Relaxed structures from a DFT study of F on O's site in amorphous In-Ga-Zn oxide (In:Ga:Zn = 1:4:1)

They can include metastable forms and reference structures, such as a clean host or a free molecule. Learned potentials proposed many of the starting structures, and made any amorphous part.

A periodic cell (FGa48In12O101Zn12, charge +1), relaxed in r2SCAN:
174
Lattice="12.8856 0 0 0 12.8856 0 0 0 12.8856" pbc="T T T"
In 11.911 8.258 0.038
In 1.75 3.362 0.145
O 9.742 4.429 0.138
O 12.187 3.119 0.299
O 7.406 3.378 0.293
Ga 1.974 7.844 0.279
O 4.542 12.151 0.294
Ga 6.265 0.127 0.391
O 3.912 4.056 0.379
Ga 9.095 2.606 0.584
O 5.866 8.43 0.659
O 8.471 0.79 0.759
Ga 1.848 10.783 0.905
Ga 11.595 11.728 0.881
O 5.418 1.65 1.02
O 3.664 6.699 0.993
O 2.911 9.266 1.013
O 12.371 0.441 1.249
O 12.817 10.409 1.232
Ga 10.349 6.013 1.334
O 8.258 9.054 1.36
O 0.631 7.546 1.486
Ga 7.385 7.308 1.617
Zn 6.464 10.047 1.646
O 6.881 11.859 1.741
O 1.56 4.62 1.834
F 9.947 11.473 1.833
In 3.775 0.645 1.889
O 10.898 7.973 1.889
Ga 4.431 8.158 1.872
O 2.129 1.996 1.973
O 2.112 12.206 2.002
Ga 11.688 3.277 2.123
Zn 3.557 5.075 2.06
O 10.061 2.441 2.18
Ga 8.44 12.659 2.239
O 8.756 6.107 2.344
O 11.57 5.083 2.381
Ga 0.821 0.682 2.525
O 5.929 6.872 2.724
Zn 0.412 5.985 2.798
Zn 9.687 9.265 2.779
In 12.67 9.055 2.941
O 5.028 9.569 2.871
O 0.001 2.416 3.304
Ga 1.675 3.412 3.303
O 3.51 4.004 3.721
O 6.224 3.804 3.775
O 8.483 0.264 3.949
O 4.223 1.177 3.869
O 2.993 6.969 3.924
O 11.123 10.102 3.891
Zn 9.792 1.807 3.988
O 8.601 8.294 4.023
Ga 9.164 6.588 4.07
O 1.461 9.83 4.051
O 0.189 7.443 4.228
O 0.811 0.129 4.324
Ga 4.932 2.76 4.496
O 1.132 4.813 4.477
Ga 6.045 6.701 4.519
In 4.847 10.042 4.814
O 3.542 11.662 4.842
O 9.265 3.439 4.911
Ga 7.544 3.922 4.93
Ga 1.998 8.211 4.859
Ga 1.719 11.502 4.901
O 11.065 0.828 4.972
Ga 3.008 5.398 4.961
O 7.699 5.891 5.128
O 10.585 6.085 5.058
Ga 12.766 1.549 5.344
Ga 4.747 0.121 5.395
O 6.099 11.615 5.402
Ga 7.816 12.197 5.398
O 6.17 8.358 5.454
O 6.105 1.44 5.617
O 8.863 10.679 5.623
O 4.81 5.899 5.684
Ga 12.053 7.185 5.717
Zn 8.028 8.963 5.74
Ga 10.734 10.378 5.66
O 1.495 2.523 5.904
O 11.894 3.315 5.876
Ga 10.456 4.415 5.989
O 3.553 8.877 5.955
O 4.237 3.319 6.245
Ga 0.604 4.255 6.291
O 11.2 8.679 6.428
O 1.189 7.995 6.614
O 7.054 3.861 6.732
O 2.316 5.163 6.734
O 1.309 11.196 6.681
In 10.485 0.463 6.901
O 12.445 5.824 6.864
O 8.365 0.258 6.958
O 3.751 0.649 7.006
Ga 2.913 2.3 7.036
Ga 5.353 4.603 7.048
Ga 8.1 5.996 7.088
O 11.194 11.42 7.084
Zn 6.964 1.965 7.22
In 5.099 7.815 7.187
O 8.633 7.777 7.184
O 12.577 0.947 7.272
O 9.538 4.959 7.534
In 2.318 9.634 7.537
Ga 1.879 6.647 7.691
O 6.369 6.196 7.77
Ga 10.288 8.219 7.955
O 4.039 10.867 7.988
Zn 0.07 11.919 8.022
O 10.284 2.095 8.304
O 0.152 3.858 8.28
O 3.454 7.396 8.343
Ga 12.125 2.318 8.462
O 6.288 9.117 8.512
Ga 3.344 12.497 8.458
Ga 12.129 5.465 8.739
Ga 8.072 12.725 8.758
O 5.179 4.222 8.855
O 2.728 2.38 8.97
O 11.023 6.966 9.047
O 9.512 9.519 9.023
O 6.389 12.13 9.013
O 7.395 1.625 9.161
O 0.896 6.319 9.22
Ga 5.416 10.594 9.166
O 1.676 12.624 9.167
Ga 7.872 8.731 9.413
O 2.154 9.431 9.572
O 8.029 6.976 9.831
O 12.5 10.844 9.756
In 9.251 2.865 9.891
Ga 4.026 3.32 9.925
In 6.328 5.709 9.916
Zn 9.599 5.893 9.855
O 9.381 12.372 9.921
Ga 1.552 1.311 10.112
O 12.579 1.55 10.08
O 11.025 4.493 10.198
Zn 3.416 8.133 10.188
O 4.174 12.866 10.172
Ga 5.925 0.805 10.273
In 10.575 10.729 10.413
O 8.165 4.51 10.499
Ga 1.666 5.639 10.694
Ga 1.012 10.2 10.734
O 3.249 4.705 10.809
O 5.012 7.164 10.848
O 4.684 10.165 10.833
O 5.158 2.373 11.048
O 7.564 9.392 11.167
O 6.966 0.091 11.603
O 2.553 6.975 11.636
Ga 3.812 11.653 11.583
O 9.883 1.987 11.729
Zn 5.782 8.762 11.682
Zn 8.99 0.178 11.761
O 0.6 4.689 11.753
O 1.581 1.607 11.916
Ga 11.598 4.608 12.019
O 5.947 5.034 11.977
O 0.71 8.849 11.96
O 10.327 9.318 12.01
O 2.022 11.28 11.961
In 12.051 1.302 12.092
O 10.977 12.21 12.111
Ga 4.215 5.85 12.153
Ga 7.961 4.962 12.351
Ga 8.672 8.642 12.427
O 11.206 6.359 12.557
Ga 5.55 3.177 12.784
O 8.118 6.819 12.79

A periodic cell (FGa48In12O101Zn12, charge +1), relaxed in HSE06:
174
Lattice="12.8856 0 0 0 12.8856 0 0 0 12.8856" pbc="T T T"
In 11.91 8.244 0.039
In 1.755 3.363 0.143
O 9.736 4.432 0.135
O 12.176 3.116 0.284
O 7.403 3.384 0.287
Ga 1.973 7.854 0.281
O 4.533 12.16 0.293
Ga 6.253 0.123 0.39
O 3.916 4.059 0.365
Ga 9.091 2.612 0.585
O 5.876 8.44 0.659
O 8.474 0.8 0.765
Ga 1.854 10.792 0.906
Ga 11.61 11.738 0.886
O 5.408 1.649 1.004
O 3.678 6.703 0.989
O 2.909 9.269 1.016
O 12.39 0.447 1.241
O 12.83 10.424 1.247
Ga 10.354 6 1.332
O 8.264 9.044 1.363
O 0.636 7.556 1.49
Ga 7.393 7.304 1.618
Zn 6.476 10.043 1.667
O 6.895 11.857 1.722
O 1.567 4.617 1.823
F 9.964 11.5 1.84
In 3.775 0.659 1.888
O 10.912 7.971 1.881
Ga 4.44 8.168 1.852
O 2.135 2 1.973
Zn 3.562 5.067 2.05
O 2.123 12.22 1.993
Ga 11.693 3.271 2.11
O 10.065 2.447 2.175
Ga 8.437 12.667 2.236
O 8.769 6.114 2.343
O 11.577 5.075 2.369
Ga 0.829 0.688 2.527
O 5.944 6.877 2.727
Zn 0.413 5.988 2.799
Zn 9.701 9.243 2.782
In 12.681 9.06 2.942
O 5.035 9.555 2.882
O 0.008 2.419 3.29
Ga 1.674 3.419 3.292
O 3.504 4.005 3.722
O 6.223 3.779 3.779
O 8.481 0.256 3.948
O 4.234 1.171 3.863
O 2.98 6.972 3.95
O 11.132 10.088 3.894
Zn 9.78 1.813 3.984
O 8.607 8.284 4.027
Ga 9.157 6.58 4.072
O 1.455 9.834 4.065
O 0.181 7.455 4.233
O 0.809 0.133 4.326
Ga 4.926 2.753 4.503
O 1.131 4.806 4.47
Ga 6.038 6.712 4.52
In 4.838 10.047 4.81
O 9.247 3.441 4.911
Ga 7.53 3.927 4.937
Ga 1.993 8.218 4.873
Ga 1.716 11.506 4.911
O 3.538 11.662 4.851
O 11.06 0.853 4.984
Ga 3.001 5.396 4.96
O 7.691 5.892 5.127
O 10.578 6.079 5.055
Ga 4.743 0.119 5.396
Ga 12.763 1.555 5.351
O 6.098 11.612 5.386
Ga 7.815 12.192 5.399
O 6.162 8.36 5.457
O 6.093 1.431 5.63
O 8.863 10.677 5.613
O 4.812 5.894 5.677
Ga 12.038 7.18 5.708
Zn 8.023 8.961 5.734
Ga 10.73 10.37 5.656
O 1.481 2.525 5.925
O 11.887 3.329 5.867
Ga 10.441 4.41 5.98
O 3.564 8.893 5.965
O 4.231 3.317 6.247
Ga 0.596 4.259 6.284
O 11.194 8.672 6.429
O 1.208 8.01 6.624
O 7.037 3.857 6.729
O 2.308 5.169 6.724
O 1.315 11.193 6.69
In 10.484 0.463 6.897
O 12.464 5.841 6.862
O 8.373 0.238 6.966
O 3.74 0.65 7.009
Ga 2.909 2.301 7.039
Ga 5.346 4.608 7.043
Ga 8.091 6.01 7.085
O 11.193 11.429 7.062
Zn 6.967 1.963 7.222
In 5.101 7.822 7.188
O 8.634 7.782 7.183
O 12.557 0.952 7.279
O 9.521 4.964 7.515
In 2.327 9.64 7.54
Ga 1.878 6.648 7.686
O 6.364 6.201 7.762
Ga 10.287 8.214 7.955
O 4.032 10.874 8.012
Zn 0.069 11.918 8.02
O 10.274 2.077 8.325
O 0.127 3.857 8.267
O 3.459 7.394 8.331
Ga 12.112 2.317 8.471
O 6.288 9.119 8.519
Ga 3.344 12.507 8.466
Ga 12.137 5.468 8.733
Ga 8.074 12.722 8.768
O 5.173 4.242 8.851
O 2.733 2.39 8.974
O 11.021 6.953 9.032
O 9.521 9.499 9.04
O 6.395 12.127 9.024
O 7.399 1.616 9.165
O 0.908 6.303 9.219
Ga 5.418 10.597 9.171
O 1.677 12.645 9.168
Ga 7.874 8.721 9.414
O 2.143 9.421 9.566
Zn 9.597 5.875 9.832
O 8.021 6.96 9.808
O 12.496 10.842 9.77
In 9.248 2.856 9.905
Ga 4.03 3.334 9.922
In 6.324 5.712 9.911
O 9.365 12.337 9.939
Ga 1.552 1.327 10.113
O 12.582 1.567 10.091
O 11.03 4.491 10.199
Zn 3.407 8.116 10.178
O 4.18 12.864 10.176
Ga 5.927 0.802 10.278
In 10.578 10.718 10.424
O 8.17 4.502 10.494
Ga 1.667 5.639 10.704
Ga 1.012 10.19 10.736
O 3.252 4.714 10.806
O 5.009 7.158 10.848
O 4.691 10.169 10.835
O 5.161 2.378 11.034
O 7.572 9.366 11.168
O 6.962 0.098 11.611
O 2.546 6.976 11.644
Ga 3.816 11.65 11.583
O 9.877 1.986 11.729
Zn 5.783 8.757 11.678
Zn 8.991 0.176 11.771
O 0.607 4.685 11.759
O 1.582 1.628 11.911
Ga 11.604 4.607 12.012
O 5.949 5.032 11.96
O 0.699 8.852 11.971
O 10.33 9.307 12.012
O 2.03 11.265 11.959
In 12.049 1.302 12.091
Ga 4.219 5.849 12.149
O 10.993 12.213 12.118
Ga 7.961 4.96 12.342
Ga 8.676 8.636 12.434
O 11.214 6.351 12.564
Ga 5.551 3.176 12.771
O 8.116 6.814 12.793

A periodic cell (FGa48In12O101Zn12, charge -1), relaxed in r2SCAN:
174
Lattice="12.8856 0 0 0 12.8856 0 0 0 12.8856" pbc="T T T"
In 1.814 3.444 0.091
O 9.79 4.435 0.094
In 11.891 8.364 0.069
O 12.242 3.075 0.225
Ga 1.948 7.951 0.264
O 4.603 12.265 0.265
Ga 6.408 0.234 0.422
O 7.412 3.478 0.352
O 3.969 4.194 0.41
Ga 9.057 2.631 0.606
O 5.901 8.475 0.66
O 8.44 0.862 0.776
Ga 1.658 10.859 0.825
O 5.455 1.722 1.035
O 3.642 6.832 0.977
O 2.869 9.407 0.952
O 12.331 0.404 1.175
Ga 11.171 11.785 1.159
Ga 10.377 6.076 1.316
O 12.663 10.502 1.269
O 8.303 8.966 1.365
O 7.141 11.771 1.421
O 0.631 7.628 1.486
Ga 7.384 7.269 1.596
Ga 4.39 8.359 1.745
In 3.764 0.682 1.789
O 2.1 2.034 1.829
O 1.565 4.686 1.803
O 10.888 8.007 1.91
Zn 6.611 10.056 1.866
O 2.072 12.255 1.927
Ga 8.803 12.368 2.047
Ga 11.72 3.3 2.056
Zn 3.543 5.225 2.079
O 10.094 2.49 2.163
O 11.609 5.107 2.323
O 8.782 6.066 2.331
Ga 0.782 0.7 2.455
O 5.966 6.869 2.723
Zn 0.427 6.045 2.779
Zn 9.607 9.316 2.849
O 5 9.631 2.869
In 12.612 9.127 2.957
O 0.019 2.426 3.237
Ga 1.662 3.445 3.236
F 7.825 10.524 3.578
O 3.483 4.031 3.665
O 8.552 0.159 3.778
O 4.167 1.209 3.789
O 6.177 3.925 3.767
Zn 9.764 1.688 3.906
O 2.921 6.922 3.928
O 11.076 10.184 3.925
Ga 9.211 6.451 4.071
O 1.44 9.844 4.055
O 0.133 7.465 4.214
O 8.87 8.179 4.189
O 0.83 0.146 4.282
Ga 4.892 2.8 4.402
O 1.117 4.791 4.478
Ga 6.064 6.614 4.5
Ga 1.99 8.222 4.841
In 4.932 10.06 4.832
O 3.586 11.671 4.781
O 9.197 3.28 4.947
Ga 7.493 3.841 4.936
Ga 1.762 11.528 4.868
O 11.092 0.833 4.979
Ga 2.993 5.369 4.982
O 7.723 5.813 5.137
O 10.612 5.906 5.08
Ga 7.92 11.94 5.118
Ga 4.787 0.155 5.302
Ga 12.786 1.528 5.36
O 6.208 8.304 5.429
O 6.129 11.666 5.438
O 6.079 1.547 5.461
O 4.8 5.897 5.695
Ga 12.01 7.093 5.687
Ga 10.743 10.311 5.722
Zn 8.062 8.881 5.761
O 1.491 2.501 5.895
O 11.906 3.283 5.87
O 3.586 8.887 5.905
Ga 10.396 4.254 6.006
O 8.902 10.596 5.957
O 4.196 3.359 6.156
Ga 0.602 4.228 6.297
O 11.205 8.597 6.44
O 1.211 8.033 6.593
O 2.31 5.158 6.75
O 1.398 11.244 6.671
O 8.372 0.245 6.823
O 7.02 3.83 6.75
In 10.493 0.424 6.895
O 3.815 0.654 6.945
O 12.536 5.838 6.898
Ga 2.946 2.298 6.988
Zn 7.028 1.872 7.068
Ga 5.302 4.545 7.098
Ga 8.071 5.892 7.097
In 5.088 7.768 7.145
O 11.289 11.406 7.072
O 8.617 7.669 7.239
O 12.595 0.933 7.331
In 2.361 9.633 7.513
O 9.509 4.837 7.555
Ga 1.829 6.655 7.672
O 6.339 6.144 7.781
Ga 10.273 8.162 7.959
O 4.066 10.863 7.975
Zn 0.122 11.917 8.011
O 0.134 3.816 8.295
O 3.412 7.46 8.313
O 10.354 2.02 8.37
Ga 3.4 12.515 8.407
O 6.273 9.074 8.504
Ga 12.18 2.248 8.589
Ga 8.078 12.671 8.618
O 2.747 2.414 8.846
Ga 12.135 5.425 8.763
O 5.048 4.189 8.895
O 11.002 6.906 9.039
O 9.514 9.467 9.026
O 6.414 12.105 8.985
O 7.409 1.601 9.052
O 0.883 6.326 9.225
Ga 5.444 10.583 9.15
O 1.738 12.643 9.161
Ga 7.863 8.672 9.398
O 2.115 9.481 9.555
In 9.168 2.83 9.814
Zn 9.571 5.854 9.847
O 12.477 10.95 9.773
O 9.377 12.372 9.819
In 6.247 5.668 9.912
O 7.985 6.925 9.866
O 4.228 0.042 10.118
Ga 1.694 1.349 10.082
Ga 3.886 3.259 10.101
Ga 5.97 0.873 10.231
O 11.04 4.489 10.199
Zn 3.411 8.2 10.169
O 12.734 1.589 10.28
In 10.54 10.742 10.411
O 8.141 4.473 10.475
Ga 1.683 5.722 10.714
Ga 1.023 10.33 10.711
O 3.301 4.862 10.805
O 4.673 10.219 10.822
O 4.998 7.234 10.851
O 5.305 2.469 11.037
O 7.567 9.388 11.137
O 2.503 2.175 11.478
O 6.974 0.149 11.563
O 2.507 7.106 11.62
Ga 3.86 11.745 11.58
Zn 8.926 0.15 11.724
O 9.794 2 11.675
Zn 5.78 8.835 11.696
O 0.611 4.768 11.768
O 10.301 9.284 11.948
O 2.024 11.444 11.915
Ga 11.607 4.638 12.011
O 5.978 5.112 11.981
O 0.696 9.055 12.022
In 11.768 1.229 12.124
Ga 4.241 5.938 12.167
O 10.791 12.181 12.16
Ga 7.989 4.984 12.315
Ga 8.655 8.64 12.418
O 11.247 6.415 12.553
Ga 5.569 3.243 12.799
O 8.15 6.809 12.783

A periodic cell (FGa48In12O101Zn12, charge -1), relaxed in HSE06:
174
Lattice="12.8856 0 0 0 12.8856 0 0 0 12.8856" pbc="T T T"
In 1.829 3.452 0.09
O 9.79 4.434 0.092
In 11.886 8.353 0.076
O 12.234 3.073 0.211
O 7.414 3.477 0.336
Ga 1.939 7.955 0.261
O 4.588 12.274 0.265
Ga 6.396 0.231 0.425
O 3.984 4.202 0.399
Ga 9.054 2.63 0.611
O 5.902 8.496 0.658
O 8.435 0.863 0.784
Ga 1.657 10.872 0.831
O 5.445 1.722 1.015
O 3.657 6.841 0.97
O 2.856 9.409 0.951
O 12.34 0.408 1.17
Ga 11.181 11.792 1.161
Ga 10.391 6.059 1.32
O 12.676 10.508 1.28
O 8.307 8.95 1.359
O 7.131 11.78 1.427
O 0.636 7.634 1.491
Ga 7.399 7.261 1.6
Ga 4.382 8.389 1.711
In 3.763 0.694 1.786
O 2.107 2.04 1.821
O 1.584 4.688 1.795
O 10.904 8.01 1.912
Zn 6.621 10.053 1.864
O 2.076 12.272 1.92
Ga 11.726 3.293 2.04
Zn 3.561 5.223 2.072
Ga 8.789 12.376 2.058
O 10.1 2.493 2.157
O 11.624 5.095 2.317
O 8.805 6.07 2.33
Ga 0.785 0.709 2.456
O 5.998 6.852 2.725
Zn 0.435 6.045 2.783
Zn 9.619 9.306 2.85
O 5.011 9.608 2.877
In 12.62 9.128 2.958
O 0.031 2.43 3.219
Ga 1.67 3.452 3.222
F 7.86 10.544 3.553
O 3.487 4.028 3.666
O 8.552 0.17 3.787
O 4.178 1.198 3.779
O 6.191 3.878 3.763
Zn 9.759 1.706 3.91
O 11.092 10.169 3.934
O 2.913 6.925 3.954
Ga 9.207 6.457 4.071
O 1.436 9.845 4.066
O 0.134 7.475 4.222
O 8.846 8.176 4.178
O 0.823 0.151 4.285
Ga 4.897 2.784 4.41
O 1.125 4.781 4.472
Ga 6.066 6.641 4.503
In 4.909 10.061 4.824
O 3.571 11.668 4.793
O 9.196 3.305 4.943
Ga 7.492 3.857 4.942
Ga 1.984 8.225 4.854
Ga 1.748 11.53 4.879
O 11.086 0.858 4.996
Ga 2.995 5.364 4.979
O 7.718 5.821 5.137
O 10.611 5.924 5.076
Ga 7.913 11.943 5.112
Ga 4.774 0.145 5.304
Ga 12.782 1.532 5.377
O 6.197 8.315 5.437
O 6.122 11.653 5.41
O 6.055 1.525 5.482
O 4.811 5.894 5.685
Ga 12.01 7.101 5.69
Ga 10.744 10.317 5.722
Zn 8.059 8.891 5.753
O 1.48 2.5 5.917
O 11.902 3.299 5.864
O 3.589 8.898 5.919
O 8.903 10.605 5.94
Ga 10.396 4.273 5.996
O 4.194 3.358 6.158
Ga 0.6 4.232 6.292
O 11.203 8.603 6.443
O 1.224 8.039 6.606
O 7.01 3.816 6.744
O 2.306 5.165 6.739
O 1.385 11.234 6.677
O 8.374 0.236 6.848
In 10.486 0.434 6.897
O 3.794 0.649 6.948
O 12.544 5.845 6.894
Ga 2.946 2.3 6.99
Zn 7.033 1.863 7.067
Ga 5.307 4.547 7.089
Ga 8.068 5.924 7.089
In 5.088 7.771 7.146
O 11.278 11.424 7.061
O 8.617 7.692 7.239
O 12.57 0.944 7.344
O 9.496 4.863 7.532
In 2.361 9.64 7.515
Ga 1.838 6.655 7.67
O 6.338 6.148 7.768
Ga 10.277 8.168 7.962
O 4.051 10.87 7.997
Zn 0.112 11.923 8.016
O 0.12 3.815 8.285
O 3.422 7.455 8.306
O 10.335 2.017 8.394
Ga 3.393 12.523 8.419
O 6.269 9.072 8.512
Ga 12.158 2.26 8.601
Ga 8.074 12.663 8.637
O 2.756 2.423 8.849
Ga 12.152 5.431 8.764
O 5.05 4.212 8.889
O 11.006 6.9 9.02
O 9.52 9.455 9.043
O 6.412 12.098 8.995
O 7.402 1.586 9.068
O 0.902 6.311 9.224
Ga 5.438 10.581 9.154
O 1.733 12.669 9.163
Ga 7.866 8.656 9.391
O 2.106 9.473 9.549
In 9.136 2.785 9.841
Zn 9.573 5.814 9.789
O 7.987 6.902 9.833
O 12.47 10.938 9.785
O 9.359 12.344 9.841
In 6.249 5.672 9.903
O 4.227 0.031 10.127
Ga 1.686 1.374 10.079
Ga 3.893 3.276 10.092
Ga 5.962 0.86 10.243
O 11.067 4.499 10.198
Zn 3.406 8.186 10.161
O 12.727 1.599 10.286
In 10.541 10.734 10.422
O 8.158 4.458 10.467
Ga 1.685 5.723 10.726
Ga 1.015 10.306 10.714
O 3.301 4.867 10.806
O 4.674 10.216 10.825
O 5 7.223 10.85
O 5.298 2.467 11.025
O 7.576 9.354 11.132
O 2.489 2.19 11.476
O 6.968 0.15 11.572
O 2.507 7.108 11.624
Ga 3.855 11.734 11.584
Zn 8.925 0.137 11.748
O 9.792 1.989 11.684
Zn 5.786 8.825 11.687
O 0.621 4.774 11.786
O 2.023 11.416 11.914
Ga 11.613 4.64 12.006
O 5.985 5.104 11.956
O 0.677 9.033 12.02
O 10.303 9.278 11.955
In 11.766 1.23 12.125
Ga 4.251 5.935 12.163
O 10.802 12.184 12.165
Ga 7.997 4.979 12.302
Ga 8.661 8.625 12.419
O 11.254 6.41 12.568
Ga 5.574 3.242 12.784
O 8.14 6.799 12.781
